Relaxed surfaces of AgZn2InTe4 (I-42m)

Miller indices refer to the conventional cell with roughly a = 6.4 Å, c = 12.7 Å. A slab's termination, or an adsorbate's site, needn't be the most stable one. Unless it was free, the lattice is the bulk crystal's, which may come from another functional.

A (001) slab with O added as an adsorbate (2 Ag, 2 In, 1 O, 8 Te and 4 Zn atoms), relaxed in r2SCAN+rVV10 with the first 11 atoms held:
17
Lattice="6.2591 0 0 0 6.2591 0 0 0 26.9258" pbc="T T F"
Te 4.469 1.452 7.33
Te 1.79 4.807 7.33
Zn 0 3.13 7.391
Ag 0 0 8.914
In 3.13 3.13 9.158
Te 1.486 1.522 10.745
Te 4.773 4.737 10.745
Zn 3.13 0 12.179
Zn 0 3.13 12.247
Te 4.616 1.607 13.681
Te 1.643 4.652 13.681
In 0.003 0.052 15.252
Ag 3.026 3.032 15.573
Te 5.376 4.193 16.863
Te 1.254 1.619 17.218
Zn 3.211 5.188 17.267
O 2.035 0.013 18.033

A (001) slab with O added as an adsorbate (2 Ag, 2 In, 1 O, 8 Te and 4 Zn atoms), relaxed in r2SCAN+rVV10 with the first 11 atoms held:
17
Lattice="6.2591 0 0 0 6.2591 0 0 0 26.9258" pbc="T T F"
Te 4.469 1.452 7.33
Te 1.79 4.807 7.33
Zn 0 3.13 7.391
Ag 0 0 8.914
In 3.13 3.13 9.158
Te 1.486 1.522 10.745
Te 4.773 4.737 10.745
Zn 3.13 0 12.179
Zn 0 3.13 12.247
Te 4.616 1.607 13.681
Te 1.643 4.652 13.681
In 0 0.007 15.185
Ag 2.83 2.867 15.552
O 5.624 4.501 16.018
Zn 2.73 6.011 17.209
Te 1.025 1.531 17.253
Te 4.401 4.184 17.494

A (001) slab (2 Ag, 2 In, 8 Te and 4 Zn atoms), relaxed in r2SCAN+rVV10 with the first 11 atoms held:
16
Lattice="6.2591 0 0 0 6.2591 0 0 0 26.9258" pbc="T T F"
Te 4.469 1.452 7.33
Te 1.79 4.807 7.33
Zn 0 3.13 7.391
Ag 0 0 8.914
In 3.13 3.13 9.158
Te 1.486 1.522 10.745
Te 4.773 4.737 10.745
Zn 3.13 0 12.179
Zn 0 3.13 12.247
Te 4.616 1.607 13.681
Te 1.643 4.652 13.681
In 0.004 0.003 15.269
Ag 3.136 3.136 15.511
Zn 3.133 0.001 17.039
Te 1.346 1.682 17.093
Te 4.925 4.585 17.095
